Relaxed structures from a DFT study of these cases:
- (benzene)(1,3-cyclohexadiene)ruthenium adsorbed on a full inhibitor layer of butanethiol (bound by BuSH → C4H9S* + ½ H2; 5.6 per nm²) on bare TiN(100)
- the reaction [C4H9S]* + Ru(C6H6)(chd) → [C4H9S]Ru(C6H6)* + chd (Ru(C6H6)(chd) = (benzene)(1,3-cyclohexadiene)ruthenium) at a full inhibitor layer of butanethiol (bound by BuSH → C4H9S* + ½ H2; 5.6 per nm²) on bare TiN(100)
- the reaction Ru(C6H6)(chd) → Ru(chd)* + C6H6* (Ru(C6H6)(chd) = (benzene)(1,3-cyclohexadiene)ruthenium) at a full inhibitor layer of butanethiol (bound by BuSH → C4H9S* + ½ H2; 5.6 per nm²) on bare TiN(100)
- (benzene)(1,3-cyclohexadiene)ruthenium adsorbed on a full inhibitor layer of butanethiol (bound by BuSH → C4H9S* + ½ H2; 5.6 per nm²), less one molecule per cell, on bare TiN(100)
- the reaction [C4H9S]* + Ru(C6H6)(chd) → [C4H9S]Ru(C6H6)* + chd (Ru(C6H6)(chd) = (benzene)(1,3-cyclohexadiene)ruthenium) at a full inhibitor layer of butanethiol (bound by BuSH → C4H9S* + ½ H2; 5.6 per nm²), less one molecule per cell, on bare TiN(100)
- the reaction Ru(C6H6)(chd) → Ru(chd)* + C6H6* (Ru(C6H6)(chd) = (benzene)(1,3-cyclohexadiene)ruthenium) at a full inhibitor layer of butanethiol (bound by BuSH → C4H9S* + ½ H2; 5.6 per nm²), less one molecule per cell, on bare TiN(100)

They can include metastable forms and reference structures, such as a clean host or a free molecule. Learned potentials proposed many of the starting structures, and made any amorphous part.

A slab (C42H87N80RuS9Ti80), relaxed in r2SCAN+rVV10 with the first 80 atoms held:
299
Lattice="13.3585 0 0 0 13.3585 0 0 0 32.5" pbc="T T F"
N 0 0 6
N 6.679 0 6
Ti 4.676 0.668 6
Ti 11.355 0.668 6
N 2.672 1.336 6
N 9.351 1.336 6
Ti 0.668 2.004 6
Ti 7.347 2.004 6
N 5.343 2.672 6
N 12.023 2.672 6
Ti 3.34 3.34 6
Ti 10.019 3.34 6
N 1.336 4.008 6
N 8.015 4.008 6
Ti 6.011 4.676 6
Ti 12.691 4.676 6
N 4.008 5.343 6
N 10.687 5.343 6
Ti 2.004 6.011 6
Ti 8.683 6.011 6
N 0 6.679 6
N 6.679 6.679 6
Ti 4.676 7.347 6
Ti 11.355 7.347 6
N 2.672 8.015 6
N 9.351 8.015 6
Ti 0.668 8.683 6
Ti 7.347 8.683 6
N 5.343 9.351 6
N 12.023 9.351 6
Ti 3.34 10.019 6
Ti 10.019 10.019 6
N 1.336 10.687 6
N 8.015 10.687 6
Ti 6.011 11.355 6
Ti 12.691 11.355 6
N 4.008 12.023 6
N 10.687 12.023 6
Ti 2.004 12.691 6
Ti 8.683 12.691 6
Ti 0 0 8.112
Ti 6.679 0 8.112
N 4.676 0.668 8.112
N 11.355 0.668 8.112
Ti 2.672 1.336 8.112
Ti 9.351 1.336 8.112
N 0.668 2.004 8.112
N 7.347 2.004 8.112
Ti 5.343 2.672 8.112
Ti 12.023 2.672 8.112
N 3.34 3.34 8.112
N 10.019 3.34 8.112
Ti 1.336 4.008 8.112
Ti 8.015 4.008 8.112
N 6.011 4.676 8.112
N 12.691 4.676 8.112
Ti 4.008 5.343 8.112
Ti 10.687 5.343 8.112
N 2.004 6.011 8.112
N 8.683 6.011 8.112
Ti 0 6.679 8.112
Ti 6.679 6.679 8.112
N 4.676 7.347 8.112
N 11.355 7.347 8.112
Ti 2.672 8.015 8.112
Ti 9.351 8.015 8.112
N 0.668 8.683 8.112
N 7.347 8.683 8.112
Ti 5.343 9.351 8.112
Ti 12.023 9.351 8.112
N 3.34 10.019 8.112
N 10.019 10.019 8.112
Ti 1.336 10.687 8.112
Ti 8.015 10.687 8.112
N 6.011 11.355 8.112
N 12.691 11.355 8.112
Ti 4.008 12.023 8.112
Ti 10.687 12.023 8.112
N 2.004 12.691 8.112
N 8.683 12.691 8.112
Ti 4.683 0.653 10.222
Ti 11.373 0.661 10.22
N 2.676 1.336 10.238
Ti 0.66 1.986 10.226
Ti 7.357 2.018 10.23
Ti 10.007 3.324 10.244
Ti 3.353 3.353 10.247
N 1.335 4.004 10.244
Ti 6.004 4.662 10.24
Ti 12.694 4.692 10.228
N 10.682 5.342 10.239
Ti 1.99 6.02 10.217
Ti 8.673 6.022 10.211
Ti 4.686 7.339 10.234
Ti 11.341 7.363 10.214
Ti 0.675 8.686 10.231
Ti 7.329 8.677 10.228
Ti 3.329 10.004 10.232
Ti 10.028 10.035 10.22
Ti 6.026 11.356 10.221
Ti 12.683 11.356 10.237
Ti 2.012 12.675 10.217
Ti 8.674 12.698 10.237
N 6.681 0.009 10.261
N 9.36 1.331 10.272
N 5.345 2.662 10.275
N 12.023 2.676 10.254
N 8.014 4.015 10.273
N 4 5.345 10.269
N 6.676 6.668 10.268
N 13.346 6.689 10.26
N 2.675 8.006 10.268
N 9.34 8.03 10.256
N 5.336 9.353 10.264
N 12.027 9.351 10.265
N 1.33 10.687 10.269
N 8.02 10.681 10.266
N 4.015 12.006 10.263
N 10.683 12.033 10.266
N 0.012 13.348 10.268
N 11.429 0.693 12.249
Ti 2.675 1.348 12.228
Ti 1.315 4.011 12.239
Ti 10.686 5.34 12.226
N 8.732 6.049 12.248
N 10.076 10.056 12.249
N 4.624 0.625 12.277
N 7.415 2.042 12.271
Ti 12.045 2.675 12.27
N 5.946 4.641 12.306
N 1.92 5.989 12.259
N 11.279 7.333 12.254
N 4.73 7.371 12.279
N 0.717 8.711 12.283
N 7.281 8.652 12.286
N 3.276 9.981 12.289
N 12.634 11.329 12.301
N 6.069 11.382 12.262
N 2.068 12.7 12.259
N 8.62 12.662 12.29
Ti 6.677 0.026 12.364
Ti 9.367 1.334 12.373
N 0.678 1.996 12.377
Ti 5.351 2.642 12.367
N 3.33 3.336 12.429
N 10.028 3.344 12.415
Ti 8.018 4.032 12.385
N 12.683 4.687 12.399
Ti 3.994 5.34 12.372
Ti 6.697 6.647 12.371
Ti 13.333 6.707 12.363
Ti 2.682 7.983 12.359
Ti 9.329 8.052 12.354
Ti 12.031 9.327 12.357
Ti 5.337 9.36 12.371
Ti 1.322 10.709 12.372
Ti 8.03 10.674 12.363
Ti 4.03 11.98 12.352
Ti 10.687 12.064 12.374
Ti 0.042 13.332 12.384
S 10.24 0.129 14.499
S 6.276 1.36 14.528
S 3.536 6.658 14.512
S 12.846 8.012 14.532
S 8.943 9.451 14.497
S 4.946 10.707 14.528
S 7.634 5.429 14.556
S 0.876 12.156 14.574
H 2.413 1.26 14.772
H 1.3 5.851 14.942
H 10.642 7.07 14.875
H 4.255 0.123 14.963
H 1.66 2.81 15.15
H 5.432 4.692 15.137
H 12.133 11.084 15.093
H 6.756 8.68 15.161
H 2.784 9.886 15.244
H 8.106 12.574 15.179
H 4.136 3.056 15.304
C 2.219 5.937 15.535
C 11.549 7.161 15.486
C 5.059 0.53 15.585
C 2.292 2.022 15.554
C 12.821 11.738 15.641
H 10.206 2.608 15.656
H 10.72 4.29 15.71
C 6.363 4.802 15.699
H 11.914 6.149 15.694
C 7.722 8.788 15.666
C 3.768 9.984 15.715
C 9.063 12.762 15.677
H 2.525 4.929 15.825
H 12.302 12.684 15.812
S 12.555 2.781 15.908
H 8.055 7.787 15.941
H 4.123 8.972 15.927
H 6.673 3.807 16.027
H 9.476 11.791 15.964
H 5.558 13.022 16.02
C 3.605 2.533 16.105
C 10.837 3.318 16.202
H 1.738 1.352 16.285
H 5.758 6.69 16.516
H 1.698 7.799 16.452
H 10.752 8.848 16.512
H 8.423 1.237 16.572
H 7.146 10.634 16.588
C 4.504 1.439 16.664
C 1.977 6.789 16.769
C 11.233 7.902 16.777
H 0.163 10.08 16.828
H 3.065 11.688 16.833
C 8.885 0.298 16.892
H 3.402 3.276 16.876
C 6.152 5.737 16.881
C 7.595 9.683 16.889
C 3.669 10.788 17.009
C 13.189 11.114 16.975
H 5.333 1.889 17.221
H 8.847 4.793 17.226
H 13.286 6.304 17.183
H 9.391 6.89 17.206
H 9.875 0.547 17.294
H 2.916 6.882 17.327
H 12.167 8.154 17.29
H 8.596 9.916 17.271
H 4.668 11.128 17.308
H 3.94 0.82 17.372
H 8.302 3.151 17.448
H 7.116 5.955 17.353
H 0.674 11.659 17.416
H 4.218 5.028 17.483
H 11.156 10.618 17.482
Ru 0.58 2.191 17.589
H 5.77 8.817 17.603
H 7.066 12.738 17.582
C 10.424 3.408 17.654
C 0.9 6.205 17.67
C 10.335 7.106 17.714
C 8.997 3.901 17.838
H 1.06 5.128 17.759
H 2.101 9.556 17.817
C 5.206 5.164 17.932
H 10.801 6.134 17.912
C 11.997 11.154 17.931
C 6.769 9.039 17.993
H 11.655 12.193 18.027
C 8.045 13.015 17.988
H 10.527 2.425 18.115
C 3.072 9.946 18.134
H 11.111 4.079 18.18
H 5.553 4.164 18.225
H 7.211 8.072 18.254
H 3.71 9.068 18.283
H 8.517 12.077 18.301
H 2.315 0.032 18.783
H 7.34 1.486 18.919
H 4.684 7.031 18.906
H 9.7 8.833 18.865
C 1.675 0.867 19.035
H 3.292 2.302 19.004
C 0.865 6.86 19.043
C 10.068 7.819 19.034
H 0.718 7.939 18.957
H 6.217 10.87 19.024
H 13.217 13.044 19.071
C 7.856 0.562 19.195
C 0.285 0.671 19.169
C 2.23 2.16 19.158
C 5.08 6.047 19.167
H 12.601 9.521 19.215
C 6.656 9.895 19.247
C 8.686 4.195 19.297
C 12.305 10.567 19.301
C 12.804 1.796 19.381
C 1.41 3.278 19.394
H 7.657 4.533 19.433
H 2.133 11.442 19.392
H 11.736 1.659 19.457
C 0.006 3.102 19.476
H 1.846 4.265 19.472
C 2.914 10.683 19.455
H 8.82 0.844 19.628
H 12.72 3.961 19.606
H 6.051 6.206 19.643
H 1.809 6.712 19.576
H 9.321 7.294 19.633
H 10.981 7.897 19.629
H 9.347 4.974 19.685
H 0.057 6.467 19.667
H 7.641 10.074 19.689
H 13.131 11.09 19.792
H 3.843 11.177 19.751
H 8.825 3.306 19.918
H 4.413 5.606 19.912
H 7.272 0.073 19.979
H 6.034 9.412 20.004
H 11.44 10.61 19.966
H 2.63 10 20.259

A slab (C42H87N80RuS9Ti80, net moment 1 μB), relaxed in r2SCAN+rVV10 with the first 80 atoms held:
299
Lattice="13.3585 0 0 0 13.3585 0 0 0 32.5" pbc="T T F"
N 0 0 6
N 6.679 0 6
Ti 4.676 0.668 6
Ti 11.355 0.668 6
N 2.672 1.336 6
N 9.351 1.336 6
Ti 0.668 2.004 6
Ti 7.347 2.004 6
N 5.343 2.672 6
N 12.023 2.672 6
Ti 3.34 3.34 6
Ti 10.019 3.34 6
N 1.336 4.008 6
N 8.015 4.008 6
Ti 6.011 4.676 6
Ti 12.691 4.676 6
N 4.008 5.343 6
N 10.687 5.343 6
Ti 2.004 6.011 6
Ti 8.683 6.011 6
N 0 6.679 6
N 6.679 6.679 6
Ti 4.676 7.347 6
Ti 11.355 7.347 6
N 2.672 8.015 6
N 9.351 8.015 6
Ti 0.668 8.683 6
Ti 7.347 8.683 6
N 5.343 9.351 6
N 12.023 9.351 6
Ti 3.34 10.019 6
Ti 10.019 10.019 6
N 1.336 10.687 6
N 8.015 10.687 6
Ti 6.011 11.355 6
Ti 12.691 11.355 6
N 4.008 12.023 6
N 10.687 12.023 6
Ti 2.004 12.691 6
Ti 8.683 12.691 6
Ti 0 0 8.112
Ti 6.679 0 8.112
N 4.676 0.668 8.112
N 11.355 0.668 8.112
Ti 2.672 1.336 8.112
Ti 9.351 1.336 8.112
N 0.668 2.004 8.112
N 7.347 2.004 8.112
Ti 5.343 2.672 8.112
Ti 12.023 2.672 8.112
N 3.34 3.34 8.112
N 10.019 3.34 8.112
Ti 1.336 4.008 8.112
Ti 8.015 4.008 8.112
N 6.011 4.676 8.112
N 12.691 4.676 8.112
Ti 4.008 5.343 8.112
Ti 10.687 5.343 8.112
N 2.004 6.011 8.112
N 8.683 6.011 8.112
Ti 0 6.679 8.112
Ti 6.679 6.679 8.112
N 4.676 7.347 8.112
N 11.355 7.347 8.112
Ti 2.672 8.015 8.112
Ti 9.351 8.015 8.112
N 0.668 8.683 8.112
N 7.347 8.683 8.112
Ti 5.343 9.351 8.112
Ti 12.023 9.351 8.112
N 3.34 10.019 8.112
N 10.019 10.019 8.112
Ti 1.336 10.687 8.112
Ti 8.015 10.687 8.112
N 6.011 11.355 8.112
N 12.691 11.355 8.112
Ti 4.008 12.023 8.112
Ti 10.687 12.023 8.112
N 2.004 12.691 8.112
N 8.683 12.691 8.112
Ti 4.683 0.653 10.222
Ti 11.375 0.667 10.228
N 2.674 1.336 10.237
Ti 0.654 1.988 10.23
Ti 7.36 2.018 10.23
Ti 3.352 3.352 10.246
N 1.335 4.004 10.244
Ti 6.002 4.663 10.238
Ti 12.692 4.685 10.23
N 10.682 5.34 10.24
Ti 1.989 6.02 10.216
Ti 8.673 6.021 10.211
Ti 4.686 7.34 10.232
Ti 11.341 7.361 10.214
Ti 0.675 8.687 10.229
Ti 7.328 8.677 10.227
Ti 3.328 10.004 10.231
Ti 10.028 10.034 10.219
Ti 6.025 11.357 10.219
Ti 12.682 11.356 10.235
Ti 2.013 12.676 10.218
Ti 8.675 12.698 10.237
N 6.682 0.009 10.26
N 9.362 1.331 10.276
N 5.345 2.662 10.274
N 12.024 2.676 10.268
Ti 10.017 3.321 10.252
N 8.016 4.015 10.274
N 3.999 5.346 10.269
N 6.675 6.668 10.266
N 13.345 6.688 10.26
N 2.674 8.006 10.267
N 9.339 8.03 10.256
N 5.335 9.354 10.263
N 12.027 9.35 10.265
N 1.329 10.688 10.268
N 8.019 10.682 10.264
N 4.014 12.007 10.263
N 10.684 12.034 10.267
N 0.012 13.348 10.271
Ti 2.674 1.352 12.229
Ti 1.314 4.013 12.241
Ti 10.686 5.338 12.228
N 8.732 6.05 12.246
N 10.076 10.055 12.25
N 4.624 0.626 12.277
N 11.431 0.689 12.256
N 7.417 2.043 12.269
Ti 12.06 2.673 12.325
N 5.943 4.641 12.301
N 1.918 5.989 12.258
N 11.276 7.332 12.25
N 4.731 7.373 12.273
N 0.716 8.71 12.284
N 7.279 8.652 12.283
N 3.274 9.981 12.287
N 12.632 11.326 12.297
N 6.068 11.383 12.26
N 2.068 12.7 12.26
N 8.618 12.66 12.286
Ti 6.677 0.025 12.363
Ti 9.371 1.334 12.377
N 0.685 1.994 12.368
Ti 5.351 2.643 12.366
N 3.332 3.339 12.424
N 10.026 3.344 12.418
Ti 8.017 4.034 12.383
N 12.684 4.692 12.387
Ti 3.993 5.341 12.369
Ti 6.695 6.651 12.37
Ti 13.332 6.706 12.364
Ti 2.68 7.984 12.36
Ti 9.328 8.052 12.353
Ti 12.03 9.324 12.357
Ti 5.337 9.362 12.37
Ti 1.322 10.706 12.373
Ti 8.029 10.675 12.362
Ti 4.029 11.983 12.352
Ti 10.686 12.058 12.376
Ti 0.04 13.327 12.387
S 10.238 0.1 14.493
S 6.286 1.369 14.521
S 7.607 5.453 14.54
S 3.534 6.68 14.498
S 12.829 7.998 14.529
S 8.929 9.457 14.491
S 4.941 10.72 14.523
H 2.5 1.251 14.648
S 0.87 12.128 14.567
H 1.296 5.885 14.932
H 10.623 7.053 14.859
H 4.286 0.109 14.982
H 1.688 2.79 14.978
H 12.101 11.085 15.038
H 5.397 4.732 15.111
H 6.734 8.697 15.146
H 4.141 3.094 15.243
H 2.781 9.896 15.244
H 8.101 12.553 15.183
H 10.597 4.304 15.325
C 2.315 2.016 15.417
H 10.144 2.604 15.41
S 12.516 2.884 15.528
C 2.216 5.968 15.521
C 11.524 7.15 15.478
C 5.074 0.556 15.596
C 12.806 11.694 15.615
C 6.327 4.829 15.676
H 11.888 6.141 15.699
C 7.698 8.801 15.656
C 3.765 10.001 15.714
C 9.061 12.745 15.676
H 2.516 4.959 15.812
H 12.313 12.647 15.825
C 10.783 3.367 15.862
H 8.025 7.799 15.932
H 4.124 8.993 15.934
C 3.59 2.561 16.024
H 6.63 3.83 15.996
H 9.473 11.778 15.974
H 1.745 1.328 16.119
H 5.586 13.077 16.07
H 1.706 7.833 16.442
H 8.415 1.229 16.549
H 5.721 6.709 16.512
H 10.727 8.856 16.465
C 4.493 1.499 16.632
H 7.122 10.649 16.577
H 0.079 9.962 16.733
H 3.331 3.301 16.78
C 1.979 6.821 16.755
C 11.197 7.912 16.754
H 3.062 11.717 16.812
C 8.888 0.299 16.879
C 6.121 5.754 16.866
C 7.571 9.697 16.878
C 13.155 11.004 16.921
H 8.801 4.843 17.017
C 3.663 10.818 17
H 5.309 1.98 17.182
H 8.349 3.174 17.236
H 13.285 6.354 17.162
H 9.34 6.929 17.194
H 9.88 0.566 17.266
Ru 0.498 2.157 17.305
C 10.462 3.531 17.33
H 7.086 5.972 17.335
H 2.917 6.905 17.316
H 12.127 8.165 17.273
H 8.572 9.931 17.26
H 4.662 11.161 17.297
H 3.93 0.901 17.358
H 0.674 11.488 17.366
H 4.192 5.031 17.478
H 11.129 10.522 17.469
C 9.028 3.95 17.601
C 0.896 6.232 17.645
H 5.745 8.834 17.595
H 7.083 12.737 17.599
H 1.046 5.151 17.707
C 10.286 7.143 17.7
H 10.66 2.587 17.838
H 11.149 4.267 17.757
H 2.091 9.601 17.825
C 5.185 5.167 17.918
H 10.741 6.172 17.912
C 11.976 11.069 17.893
C 6.745 9.054 17.983
H 11.63 12.108 17.967
C 8.064 13.026 17.993
C 3.062 9.994 18.137
H 5.539 4.167 18.199
H 7.185 8.087 18.243
H 3.698 9.118 18.303
H 8.543 12.096 18.316
H 2.35 0.135 18.539
H 13.309 12.869 18.695
C 0.252 0.533 18.834
C 1.612 0.888 18.78
H 9.669 8.887 18.841
H 7.377 1.518 18.894
H 3.072 2.479 18.943
H 4.68 7.028 18.915
H 11.595 1.297 18.998
C 12.646 1.551 19.002
C 2.021 2.226 19.003
C 0.871 6.852 19.034
H 0.744 7.936 18.976
C 10.026 7.87 19.013
H 6.202 10.888 19.014
C 8.782 4.2 19.083
C 7.879 0.592 19.187
C 13.06 2.901 19.206
C 5.07 6.038 19.163
H 12.614 9.48 19.218
C 6.636 9.91 19.237
C 1.076 3.226 19.276
H 12.319 3.675 19.347
H 7.744 4.475 19.283
C 12.302 10.524 19.276
C 2.906 10.759 19.442
H 2.148 11.54 19.357
H 1.394 4.237 19.484
H 9.417 5.007 19.454
H 8.845 0.867 19.621
H 6.045 6.183 19.635
H 0.054 6.457 19.645
H 1.811 6.672 19.565
H 9.274 7.354 19.614
H 10.939 7.94 19.609
H 9.005 3.308 19.673
H 7.621 10.084 19.679
H 13.121 11.076 19.745
H 3.844 11.235 19.74
H 4.403 5.592 19.905
H 11.44 10.575 19.944
H 7.286 0.121 19.974
H 6.011 9.43 19.994
H 2.596 10.098 20.254
